Relaxed structures from a DFT study of these cases:
- a single Rh adatom on bare α-Al2O3(0001)
- a 2-atom Rh cluster on bare α-Al2O3(0001)
- a 3-atom Rh cluster on bare α-Al2O3(0001)
- a 4-atom Rh cluster on bare α-Al2O3(0001)
- a 5-atom Rh cluster on bare α-Al2O3(0001)
- a 6-atom Rh cluster on bare α-Al2O3(0001)

They can include metastable forms and reference structures, such as a clean host or a free molecule. Learned potentials proposed many of the starting structures, and made any amorphous part.

A slab (Al56O84Rh, net moment 1 μB), relaxed in r2SCAN+rVV10 with the first 35 atoms held:
141
Lattice="12.5758 0 0 -6.2879 10.891 0 0 0 25.3" pbc="T T F"
Al 0.001 0 2
Al 8.085 1.556 2
Al 3.594 3.112 2
Al -0.897 4.668 2
Al 7.187 6.224 2
Al 2.696 7.78 2
Al -1.796 9.336 2
O 11.002 0.59 2.137
O 1.299 1.069 2.137
O 3.871 1.453 2.137
O 6.511 2.146 2.137
O 9.383 2.625 2.137
O -0.621 3.009 2.137
O 2.019 3.702 2.137
O 4.892 4.181 2.137
O 7.464 4.565 2.137
O -2.472 5.258 2.137
O 0.401 5.737 2.137
O 2.972 6.121 2.137
O 5.612 6.814 2.137
O -4.091 7.293 2.137
O -1.519 7.677 2.137
O 1.121 8.369 2.137
O 3.994 8.848 2.137
O 6.565 9.233 2.137
O -3.37 9.925 2.137
O -0.498 10.404 2.137
O 2.074 10.789 2.137
Al 5.39 1.038 3.002
Al 0.899 2.593 3.002
Al 8.984 4.149 3.002
Al 4.492 5.705 3.002
Al 0.001 7.261 3.002
Al -4.49 8.817 3.002
Al 3.594 10.373 3.002
Al 2.695 0.519 3.283
Al 10.782 2.076 3.285
Al 6.289 3.632 3.283
Al 1.795 5.187 3.284
Al -2.692 6.741 3.285
Al 5.391 8.297 3.284
Al 0.898 9.852 3.281
O 4.276 0.063 4.277
O 6.796 0.563 4.283
O 9.595 0.935 4.284
O -0.216 1.613 4.282
O 2.301 2.114 4.282
O 5.103 2.49 4.283
O 7.869 3.177 4.283
O 10.384 3.673 4.285
O 0.611 4.038 4.276
O 3.38 4.73 4.28
O 5.894 5.23 4.283
O 8.695 5.601 4.285
O -1.116 6.285 4.281
O 1.401 6.782 4.277
O 4.205 7.164 4.285
O 6.971 7.841 4.284
O -3.095 8.34 4.276
O -0.286 8.714 4.276
O 2.487 9.4 4.279
O 4.996 9.895 4.286
O -4.78 10.268 4.282
Al 8.087 1.565 5.173
Al 3.59 3.114 5.177
Al -0.891 4.667 5.181
Al 7.188 6.225 5.181
Al 2.688 7.777 5.17
Al -1.798 9.329 5.16
Al -6.283 10.89 5.18
Al 5.386 1.044 5.576
Al 0.896 2.593 5.584
Al 8.99 4.156 5.588
Al 4.493 5.706 5.584
Al -0.005 7.251 5.612
Al -4.493 8.812 5.586
Al 3.603 10.373 5.573
O 1.313 8.269 6.443
O 8.382 0.094 6.484
O 11.171 0.474 6.486
O 1.113 0.973 6.48
O 3.883 1.658 6.479
O 6.686 2.026 6.484
O 9.196 2.53 6.479
O -0.61 3.209 6.481
O 2.193 3.585 6.477
O 4.71 4.085 6.478
O 7.477 4.771 6.484
O -2.297 5.149 6.492
O 0.213 5.617 6.451
O 2.985 6.33 6.467
O 5.784 6.702 6.483
O 8.303 7.201 6.489
O -1.523 7.897 6.461
O 3.796 8.779 6.517
O 6.574 9.437 6.482
O -3.202 9.815 6.475
O -0.686 10.313 6.456
Al 0.886 9.844 7.383
Al 2.694 0.516 7.473
Al 10.786 2.083 7.48
Al 6.288 3.633 7.48
Al 1.781 5.189 7.469
Al -2.663 6.746 7.5
Al 5.386 8.292 7.487
Al -1.809 9.322 7.732
Al 8.086 1.559 7.758
Al 3.592 3.112 7.758
Al -0.886 4.694 7.77
Al 7.196 6.225 7.763
Al 2.663 7.753 7.756
Al 6.289 10.886 7.763
O -0.26 8.882 8.537
O 6.962 0.425 8.611
O 9.601 1.132 8.62
O -0.4 1.518 8.627
O 2.477 1.997 8.622
O 5.116 2.691 8.624
O 7.688 3.079 8.629
O -2.012 3.564 8.624
O 0.625 4.244 8.628
O 3.193 4.635 8.619
O 6.065 5.118 8.624
O 8.715 5.811 8.634
O -1.258 6.219 8.633
O 1.539 6.652 8.567
O 4.197 7.364 8.625
O 6.784 7.744 8.633
O -2.909 8.232 8.635
O 5.169 9.777 8.63
O -4.765 10.471 8.624
O -2.188 10.845 8.613
O 2.254 9.289 8.676
Al 3.588 10.358 8.688
Al 5.387 1.032 8.76
Al 0.9 2.587 8.759
Al 8.989 4.151 8.762
Al 4.487 5.706 8.763
Al -4.49 8.811 8.763
Al 0.033 7.228 9.173
Rh 0.634 9.157 10.429

A slab (Al56O84Rh, net moment 1 μB), relaxed in PBEsol with the first 35 atoms held:
141
Lattice="12.5758 0 0 -6.2879 10.891 0 0 0 25.3" pbc="T T F"
Al 0.001 0 2
Al 8.085 1.556 2
Al 3.594 3.112 2
Al -0.897 4.668 2
Al 7.187 6.224 2
Al 2.696 7.78 2
Al -1.796 9.336 2
O 11.002 0.59 2.137
O 1.299 1.069 2.137
O 3.871 1.453 2.137
O 6.511 2.146 2.137
O 9.383 2.625 2.137
O -0.621 3.009 2.137
O 2.019 3.702 2.137
O 4.892 4.181 2.137
O 7.464 4.565 2.137
O -2.472 5.258 2.137
O 0.401 5.737 2.137
O 2.972 6.121 2.137
O 5.612 6.814 2.137
O -4.091 7.293 2.137
O -1.519 7.677 2.137
O 1.121 8.369 2.137
O 3.994 8.848 2.137
O 6.565 9.233 2.137
O -3.37 9.925 2.137
O -0.498 10.404 2.137
O 2.074 10.789 2.137
Al 5.39 1.038 3.002
Al 0.899 2.593 3.002
Al 8.984 4.149 3.002
Al 4.492 5.705 3.002
Al 0.001 7.261 3.002
Al -4.49 8.817 3.002
Al 3.594 10.373 3.002
Al 2.695 0.519 3.294
Al 10.782 2.077 3.296
Al 6.289 3.632 3.295
Al 1.795 5.186 3.296
Al -2.692 6.741 3.297
Al 5.391 8.297 3.295
Al 0.897 9.853 3.292
O 4.274 0.065 4.286
O 6.797 0.56 4.293
O 9.597 0.936 4.293
O -0.219 1.613 4.293
O 2.298 2.111 4.29
O 5.106 2.491 4.292
O 7.869 3.182 4.29
O 10.384 3.672 4.295
O 0.613 4.037 4.285
O 3.379 4.732 4.292
O 5.893 5.229 4.294
O 8.698 5.604 4.296
O -1.118 6.286 4.291
O 1.4 6.777 4.286
O 4.207 7.167 4.299
O 6.969 7.842 4.294
O -3.096 8.338 4.286
O -0.283 8.713 4.284
O 2.487 9.402 4.289
O 4.995 9.892 4.297
O -4.777 10.268 4.291
Al 8.086 1.57 5.183
Al 3.589 3.111 5.19
Al -0.89 4.666 5.194
Al 7.188 6.226 5.196
Al 2.684 7.776 5.183
Al -1.796 9.329 5.17
Al -6.281 10.888 5.196
Al 5.386 1.045 5.596
Al 0.895 2.592 5.596
Al 8.991 4.159 5.601
Al 4.493 5.704 5.598
Al -0.007 7.248 5.627
Al -4.492 8.812 5.599
Al 3.603 10.375 5.576
O 8.389 0.09 6.505
O 11.165 0.47 6.51
O 1.111 0.974 6.5
O 3.878 1.66 6.491
O 6.693 2.03 6.493
O 9.199 2.535 6.495
O -0.609 3.207 6.501
O 2.191 3.583 6.496
O 4.711 4.084 6.501
O 7.479 4.771 6.505
O -2.298 5.15 6.514
O 0.213 5.614 6.468
O 2.986 6.33 6.489
O 5.78 6.702 6.505
O 8.303 7.204 6.511
O -1.523 7.898 6.479
O 1.314 8.267 6.457
O 6.576 9.434 6.502
O -3.204 9.817 6.493
O -0.687 10.308 6.466
O 3.792 8.795 6.555
Al 0.882 9.845 7.399
Al 2.697 0.518 7.498
Al 10.786 2.085 7.51
Al 6.289 3.628 7.507
Al 1.781 5.184 7.494
Al -2.66 6.748 7.53
Al 5.388 8.291 7.522
Al 8.085 1.565 7.78
Al 3.597 3.106 7.784
Al -0.883 4.697 7.797
Al 7.196 6.222 7.79
Al 2.654 7.75 7.788
Al -1.813 9.325 7.753
Al -6.285 10.884 7.794
O 6.969 0.422 8.631
O 9.602 1.139 8.643
O 1.541 6.641 8.604
O -0.26 8.886 8.561
Al 3.585 10.354 8.596
O -2.195 10.841 8.646
O -0.407 1.515 8.661
O 2.487 1.989 8.658
Al 0.901 2.585 8.745
O 5.12 2.688 8.662
O 7.68 3.076 8.664
O -2.002 3.561 8.66
Al 8.99 4.152 8.749
O 0.627 4.252 8.665
O 3.186 4.626 8.651
O 6.073 5.107 8.658
Al 4.487 5.704 8.748
O 8.718 5.822 8.669
O -1.262 6.219 8.67
O 4.193 7.371 8.66
O 6.775 7.737 8.671
O -2.901 8.228 8.669
O 2.234 9.287 8.709
O 5.175 9.77 8.665
O -4.761 10.479 8.658
Al 5.391 1.021 8.827
Al -4.491 8.809 8.752
Al 0.036 7.223 9.225
Rh 0.628 9.175 10.394

A slab (Al56O84Rh, net moment 1 μB), relaxed in rev-vdW-DF2 with the first 35 atoms held:
141
Lattice="12.5758 0 0 -6.2879 10.891 0 0 0 25.3" pbc="T T F"
Al 0.001 0 2
Al 8.085 1.556 2
Al 3.594 3.112 2
Al -0.897 4.668 2
Al 7.187 6.224 2
Al 2.696 7.78 2
Al -1.796 9.336 2
O 11.002 0.59 2.137
O 1.299 1.069 2.137
O 3.871 1.453 2.137
O 6.511 2.146 2.137
O 9.383 2.625 2.137
O -0.621 3.009 2.137
O 2.019 3.702 2.137
O 4.892 4.181 2.137
O 7.464 4.565 2.137
O -2.472 5.258 2.137
O 0.401 5.737 2.137
O 2.972 6.121 2.137
O 5.612 6.814 2.137
O -4.091 7.293 2.137
O -1.519 7.677 2.137
O 1.121 8.369 2.137
O 3.994 8.848 2.137
O 6.565 9.233 2.137
O -3.37 9.925 2.137
O -0.498 10.404 2.137
O 2.074 10.789 2.137
Al 5.39 1.038 3.002
Al 0.899 2.593 3.002
Al 8.984 4.149 3.002
Al 4.492 5.705 3.002
Al 0.001 7.261 3.002
Al -4.49 8.817 3.002
Al 3.594 10.373 3.002
Al 2.695 0.519 3.302
Al 10.782 2.076 3.304
Al 6.289 3.632 3.303
Al 1.796 5.186 3.304
Al -2.692 6.741 3.304
Al 5.391 8.297 3.303
Al 0.898 9.853 3.301
O 4.273 0.064 4.295
O 6.795 0.561 4.3
O 9.597 0.936 4.302
O -0.218 1.615 4.301
O 2.3 2.112 4.3
O 5.104 2.492 4.301
O 7.868 3.179 4.3
O 10.385 3.671 4.304
O 0.613 4.04 4.295
O 3.378 4.73 4.3
O 5.894 5.228 4.303
O 8.698 5.604 4.304
O -1.118 6.286 4.301
O 1.402 6.779 4.296
O 4.208 7.164 4.304
O 6.969 7.841 4.304
O -3.094 8.337 4.296
O -0.284 8.714 4.295
O 2.485 9.401 4.297
O 4.996 9.892 4.306
O -4.778 10.269 4.301
Al 0.005 0 5.204
Al 8.087 1.565 5.193
Al 3.589 3.112 5.202
Al -0.891 4.667 5.205
Al 7.189 6.224 5.206
Al 2.69 7.777 5.194
Al -1.798 9.331 5.183
Al 5.385 1.046 5.611
Al 0.896 2.593 5.616
Al 8.99 4.157 5.621
Al 4.493 5.704 5.617
Al -0.004 7.251 5.64
Al -4.493 8.812 5.619
Al 3.603 10.373 5.608
O 8.379 0.097 6.515
O 11.174 0.478 6.521
O 1.115 0.971 6.517
O 3.877 1.658 6.514
O 6.69 2.033 6.514
O 9.201 2.529 6.516
O -0.612 3.209 6.519
O 2.193 3.588 6.515
O 4.713 4.081 6.518
O 7.474 4.769 6.522
O -2.297 5.152 6.529
O 0.216 5.617 6.49
O 2.982 6.327 6.506
O 5.783 6.704 6.522
O 8.306 7.199 6.528
O -1.521 7.895 6.504
O 1.312 8.271 6.481
O 6.569 9.435 6.521
O -3.202 9.818 6.512
O -0.686 10.309 6.489
O 3.796 8.773 6.553
Al 0.887 9.852 7.416
Al 2.695 0.517 7.515
Al 10.786 2.081 7.521
Al 6.288 3.628 7.523
Al 1.784 5.186 7.512
Al -2.664 6.746 7.544
Al 5.383 8.292 7.529
Al 8.086 1.561 7.797
Al 3.595 3.107 7.805
Al -0.887 4.693 7.815
Al 7.194 6.223 7.808
Al 2.662 7.754 7.802
Al -1.811 9.326 7.776
Al 6.287 10.886 7.807
O 1.543 6.649 8.63
O -0.256 8.886 8.598
O 6.965 0.424 8.657
O 9.599 1.137 8.682
O -0.406 1.514 8.691
O 2.481 1.993 8.687
O 5.118 2.685 8.69
O 7.684 3.074 8.691
O -2.008 3.561 8.687
O 0.624 4.248 8.693
O 3.19 4.628 8.683
O 6.069 5.112 8.687
O 8.714 5.816 8.698
O -1.263 6.216 8.695
O 4.194 7.369 8.69
O 6.778 7.742 8.695
O -2.904 8.231 8.698
O 2.246 9.288 8.741
O 5.168 9.775 8.695
O -4.767 10.475 8.686
O -2.193 10.844 8.675
Al 0.899 2.585 8.844
Al 8.988 4.151 8.847
Al 4.486 5.705 8.845
Al -4.491 8.811 8.848
Al 3.585 10.361 8.813
Al 5.39 1.023 8.891
Al 0.034 7.221 9.249
Rh 0.611 9.181 10.47

A slab (Al56O84Rh2, net moment 4 μB), relaxed in r2SCAN+rVV10 with the first 35 atoms held:
142
Lattice="12.5758 0 0 -6.2879 10.891 0 0 0 25.3" pbc="T T F"
Al 0.001 0 2
Al 8.085 1.556 2
Al 3.594 3.112 2
Al -0.897 4.668 2
Al 7.187 6.224 2
Al 2.696 7.78 2
Al -1.796 9.336 2
O 11.002 0.59 2.137
O 1.299 1.069 2.137
O 3.871 1.453 2.137
O 6.511 2.146 2.137
O 9.383 2.625 2.137
O -0.621 3.009 2.137
O 2.019 3.702 2.137
O 4.892 4.181 2.137
O 7.464 4.565 2.137
O -2.472 5.258 2.137
O 0.401 5.737 2.137
O 2.972 6.121 2.137
O 5.612 6.814 2.137
O -4.091 7.293 2.137
O -1.519 7.677 2.137
O 1.121 8.369 2.137
O 3.994 8.848 2.137
O 6.565 9.233 2.137
O -3.37 9.925 2.137
O -0.498 10.404 2.137
O 2.074 10.789 2.137
Al 5.39 1.038 3.002
Al 0.899 2.593 3.002
Al 8.984 4.149 3.002
Al 4.492 5.705 3.002
Al 0.001 7.261 3.002
Al -4.49 8.817 3.002
Al 3.594 10.373 3.002
Al 2.7 0.523 3.283
Al 10.779 2.078 3.284
Al 6.286 3.629 3.283
Al 1.799 5.185 3.285
Al -2.691 6.739 3.282
Al 5.385 8.297 3.278
Al 0.899 9.854 3.283
O 4.269 0.048 4.294
O 6.79 0.559 4.283
O 9.597 0.935 4.286
O -0.22 1.624 4.282
O 2.298 2.115 4.281
O 5.1 2.476 4.275
O 7.871 3.18 4.283
O 10.381 3.68 4.284
O 0.609 4.045 4.283
O 3.376 4.727 4.279
O 5.891 5.221 4.269
O 8.694 5.619 4.296
O -1.114 6.287 4.281
O 1.397 6.784 4.274
O 4.206 7.159 4.272
O 6.983 7.842 4.278
O -3.087 8.344 4.287
O -0.282 8.711 4.277
O 2.485 9.399 4.276
O 5.006 9.9 4.29
O -4.78 10.269 4.282
Al 0.004 0.024 5.182
Al 8.08 1.562 5.179
Al 3.597 3.107 5.182
Al -0.897 4.673 5.182
Al 7.163 6.209 5.173
Al 2.693 7.772 5.163
Al -1.773 9.321 5.19
Al -4.485 8.821 5.511
Al 5.385 1.039 5.592
Al 0.903 2.607 5.591
Al 8.985 4.157 5.593
Al 4.479 5.686 5.613
Al 0.01 7.254 5.591
Al 3.589 10.379 5.58
O 4.707 4.056 6.446
O 5.809 6.703 6.419
O 8.373 0.106 6.476
O 11.181 0.457 6.502
O 1.104 0.982 6.471
O 3.874 1.652 6.481
O 6.685 2.035 6.479
O 9.201 2.532 6.479
O -0.615 3.217 6.483
O 2.196 3.593 6.481
O 7.477 4.796 6.474
O -2.298 5.157 6.486
O 0.221 5.639 6.484
O 2.969 6.345 6.452
O -1.496 7.885 6.473
O 1.302 8.261 6.47
O 3.816 8.755 6.452
O 6.607 9.418 6.495
O -3.251 9.782 6.532
O -0.692 10.302 6.481
O 8.292 7.29 6.564
Al 5.372 8.257 7.353
Al 2.697 0.546 7.506
Al 10.778 2.082 7.485
Al 6.263 3.652 7.489
Al 1.834 5.19 7.498
Al -2.672 6.739 7.516
Al 0.911 9.848 7.472
Al 2.704 7.757 7.743
Al 0.006 0.014 7.78
Al 8.08 1.566 7.756
Al 3.606 3.148 7.771
Al -0.884 4.668 7.762
Al 7.14 6.198 7.788
Al -1.768 9.329 7.793
Al -4.45 8.811 8.231
O 4.256 7.311 8.54
O 6.973 0.443 8.621
O 9.604 1.142 8.626
O -0.398 1.53 8.641
O 2.48 2.021 8.632
O 5.115 2.693 8.631
O 7.682 3.089 8.62
O -2.021 3.566 8.625
O 0.631 4.255 8.632
O 3.23 4.673 8.605
O 6.001 5.122 8.588
O 8.689 5.808 8.624
O -1.281 6.183 8.642
O 1.589 6.675 8.632
O 6.765 7.788 8.595
O -2.895 8.219 8.614
O -0.247 8.912 8.632
O 2.315 9.289 8.606
O 5.16 9.756 8.64
O -4.764 10.46 8.587
O -2.182 10.864 8.622
Al 5.4 1.04 8.781
Al 0.905 2.6 8.794
Al 8.98 4.155 8.79
Al 0.015 7.254 8.802
Al 3.582 10.378 8.809
Al 4.487 5.678 9.267
Rh 5.328 8.095 10.342
Rh 4.693 6.276 11.665

A slab (Al56O84Rh2, net moment 4 μB), relaxed in r2SCAN+rVV10 with the first 35 atoms held:
142
Lattice="12.5758 0 0 -6.2879 10.891 0 0 0 25.3" pbc="T T F"
Al 0.001 0 2
Al 8.085 1.556 2
Al 3.594 3.112 2
Al -0.897 4.668 2
Al 7.187 6.224 2
Al 2.696 7.78 2
Al -1.796 9.336 2
O 11.002 0.59 2.137
O 1.299 1.069 2.137
O 3.871 1.453 2.137
O 6.511 2.146 2.137
O 9.383 2.625 2.137
O -0.621 3.009 2.137
O 2.019 3.702 2.137
O 4.892 4.181 2.137
O 7.464 4.565 2.137
O -2.472 5.258 2.137
O 0.401 5.737 2.137
O 2.972 6.121 2.137
O 5.612 6.814 2.137
O -4.091 7.293 2.137
O -1.519 7.677 2.137
O 1.121 8.369 2.137
O 3.994 8.848 2.137
O 6.565 9.233 2.137
O -3.37 9.925 2.137
O -0.498 10.404 2.137
O 2.074 10.789 2.137
Al 5.39 1.038 3.002
Al 0.899 2.593 3.002
Al 8.984 4.149 3.002
Al 4.492 5.705 3.002
Al 0.001 7.261 3.002
Al -4.49 8.817 3.002
Al 3.594 10.373 3.002
Al 2.694 0.518 3.283
Al 10.782 2.074 3.283
Al 6.288 3.633 3.279
Al 1.799 5.188 3.284
Al -2.693 6.743 3.282
Al 5.389 8.297 3.284
Al 0.899 9.851 3.283
O 4.277 0.061 4.286
O 6.792 0.559 4.283
O 9.598 0.935 4.284
O -0.212 1.618 4.284
O 2.305 2.113 4.287
O 5.102 2.48 4.278
O 7.872 3.168 4.283
O 10.385 3.671 4.286
O 0.611 4.043 4.283
O 3.374 4.732 4.273
O 5.894 5.227 4.272
O 8.697 5.601 4.277
O -1.114 6.286 4.281
O 1.395 6.789 4.275
O 4.204 7.161 4.279
O 6.975 7.848 4.274
O -3.09 8.34 4.28
O -0.291 8.717 4.283
O 2.48 9.399 4.283
O 4.996 9.899 4.283
O -4.778 10.27 4.283
Al 0.003 0 5.181
Al 8.093 1.549 5.17
Al 3.593 3.119 5.169
Al -0.892 4.672 5.18
Al 7.182 6.231 5.158
Al 2.691 7.777 5.18
Al -1.802 9.329 5.179
Al 5.386 1.028 5.564
Al 0.9 2.596 5.587
Al 8.995 4.152 5.579
Al 4.482 5.721 5.61
Al 0.004 7.26 5.585
Al -4.496 8.817 5.586
Al 3.599 10.365 5.587
O 4.702 4.062 6.425
O 7.476 4.769 6.449
O 2.959 6.343 6.449
O 8.375 0.109 6.477
O 11.173 0.479 6.486
O 1.118 0.978 6.484
O 3.913 1.654 6.516
O 6.68 2.033 6.476
O 9.186 2.538 6.499
O -0.612 3.216 6.483
O 2.199 3.586 6.477
O -2.296 5.145 6.477
O 0.217 5.644 6.483
O 5.807 6.704 6.452
O 8.302 7.196 6.471
O -1.51 7.885 6.478
O 1.289 8.259 6.48
O 3.811 8.754 6.483
O 6.576 9.438 6.485
O -3.198 9.811 6.477
O -0.682 10.323 6.495
Al 6.269 3.655 7.33
Al 2.691 0.521 7.484
Al 10.785 2.077 7.486
Al 1.827 5.198 7.489
Al -2.701 6.737 7.469
Al 5.376 8.267 7.496
Al 0.908 9.839 7.478
Al 7.168 6.231 7.733
Al 8.092 1.551 7.755
Al 3.596 3.16 7.764
Al -0.888 4.67 7.759
Al 2.719 7.753 7.768
Al -1.805 9.323 7.761
Al 6.285 10.883 7.762
O 6.003 5.105 8.529
O 6.969 0.455 8.617
Al 5.377 1.014 8.635
O 9.602 1.141 8.634
O -0.391 1.527 8.625
O 2.495 2.019 8.627
O 5.155 2.708 8.624
O 7.666 3.102 8.642
O -2.02 3.563 8.633
O 0.631 4.252 8.624
O 3.235 4.681 8.588
O 8.685 5.803 8.604
O -1.305 6.191 8.624
O 1.573 6.673 8.633
O 4.228 7.318 8.607
O 6.786 7.736 8.63
O -2.927 8.217 8.62
O -0.281 8.919 8.623
O 2.3 9.295 8.621
O 5.168 9.776 8.632
O -4.771 10.475 8.629
O -2.214 10.843 8.63
Al 0.912 2.594 8.768
Al 8.994 4.164 8.835
Al -0.002 7.26 8.759
Al -4.499 8.814 8.769
Al 3.594 10.367 8.765
Al 4.469 5.722 9.252
Rh 6.252 3.868 10.332
Rh 4.937 5.284 11.651

A slab (Al56O84Rh2, net moment 4 μB), relaxed in r2SCAN+rVV10 with the first 35 atoms held:
142
Lattice="12.5758 0 0 -6.2879 10.891 0 0 0 25.3" pbc="T T F"
Al 0.001 0 2
Al 8.085 1.556 2
Al 3.594 3.112 2
Al -0.897 4.668 2
Al 7.187 6.224 2
Al 2.696 7.78 2
Al -1.796 9.336 2
O 11.002 0.59 2.137
O 1.299 1.069 2.137
O 3.871 1.453 2.137
O 6.511 2.146 2.137
O 9.383 2.625 2.137
O -0.621 3.009 2.137
O 2.019 3.702 2.137
O 4.892 4.181 2.137
O 7.464 4.565 2.137
O -2.472 5.258 2.137
O 0.401 5.737 2.137
O 2.972 6.121 2.137
O 5.612 6.814 2.137
O -4.091 7.293 2.137
O -1.519 7.677 2.137
O 1.121 8.369 2.137
O 3.994 8.848 2.137
O 6.565 9.233 2.137
O -3.37 9.925 2.137
O -0.498 10.404 2.137
O 2.074 10.789 2.137
Al 5.39 1.038 3.002
Al 0.899 2.593 3.002
Al 8.984 4.149 3.002
Al 4.492 5.705 3.002
Al 0.001 7.261 3.002
Al -4.49 8.817 3.002
Al 3.594 10.373 3.002
Al 2.694 0.518 3.286
Al 10.782 2.069 3.284
Al 6.285 3.63 3.284
Al 1.8 5.187 3.285
Al -2.692 6.747 3.278
Al 5.391 8.302 3.286
Al 0.899 9.853 3.284
O 4.279 0.067 4.274
O 6.789 0.559 4.279
O 9.587 0.946 4.292
O -0.214 1.619 4.282
O 2.303 2.118 4.285
O 5.104 2.491 4.283
O 7.871 3.171 4.289
O 10.387 3.672 4.28
O 0.619 4.044 4.279
O 3.385 4.729 4.287
O 5.909 5.222 4.298
O 8.689 5.592 4.28
O -1.115 6.274 4.284
O 1.404 6.781 4.286
O 4.207 7.153 4.288
O 6.964 7.848 4.271
O -3.091 8.338 4.269
O -0.284 8.711 4.274
O 2.481 9.401 4.281
O 4.987 9.903 4.276
O -4.78 10.273 4.28
Al 12.57 0 5.184
Al 8.067 1.544 5.19
Al 3.597 3.109 5.184
Al -0.877 4.656 5.171
Al 7.185 6.25 5.173
Al 2.7 7.785 5.182
Al -1.8 9.338 5.156
Al 8.984 4.139 5.521
Al 5.382 1.034 5.59
Al 0.909 2.582 5.591
Al 4.494 5.703 5.596
Al 0.013 7.261 5.592
Al -4.501 8.84 5.611
Al 3.598 10.374 5.592
O 8.289 7.179 6.42
O -1.514 7.884 6.434
O 8.371 0.113 6.483
O 11.171 0.483 6.484
O 1.116 0.971 6.485
O 3.879 1.657 6.488
O 6.679 2.024 6.477
O 9.199 2.581 6.523
O -0.601 3.216 6.471
O 2.193 3.591 6.488
O 4.716 4.085 6.492
O -2.326 5.133 6.483
O 0.199 5.636 6.487
O 2.979 6.325 6.491
O 5.802 6.688 6.483
O 1.304 8.259 6.469
O 3.812 8.755 6.486
O 6.551 9.453 6.452
O -3.176 9.819 6.451
O -0.68 10.303 6.471
O 7.555 4.738 6.568
Al -2.715 6.778 7.327
Al 2.682 0.485 7.497
Al 10.8 2.059 7.5
Al 6.276 3.616 7.515
Al 1.793 5.192 7.492
Al 5.418 8.309 7.496
Al 0.891 9.84 7.471
Al -1.809 9.339 7.729
Al 8.066 1.535 7.788
Al 3.583 3.104 7.766
Al -0.885 4.655 7.759
Al 7.194 6.278 7.792
Al 2.691 7.777 7.764
Al -6.262 10.861 7.773
Al 8.957 4.125 8.294
O -2.975 8.216 8.521
O 6.946 0.426 8.631
O 9.603 1.129 8.623
O -0.389 1.51 8.632
O 2.472 1.994 8.636
O 5.097 2.689 8.644
O 7.667 3.064 8.622
O -2.029 3.569 8.586
O 0.62 4.25 8.642
O 3.194 4.64 8.631
O 6.08 5.132 8.632
O 8.764 5.818 8.607
O -1.307 6.217 8.607
O 1.547 6.682 8.639
O 4.218 7.363 8.627
O 6.83 7.8 8.605
O -0.296 8.904 8.599
O 2.286 9.3 8.629
O 5.167 9.782 8.637
O -4.753 10.425 8.611
O -2.197 10.84 8.632
Al 5.377 1.029 8.787
Al 0.9 2.585 8.785
Al 4.498 5.705 8.778
Al 3.592 10.364 8.772
Al -0.007 7.281 8.958
Al -4.494 8.832 9.254
Rh -2.658 6.919 10.3
Rh -3.89 8.396 11.626
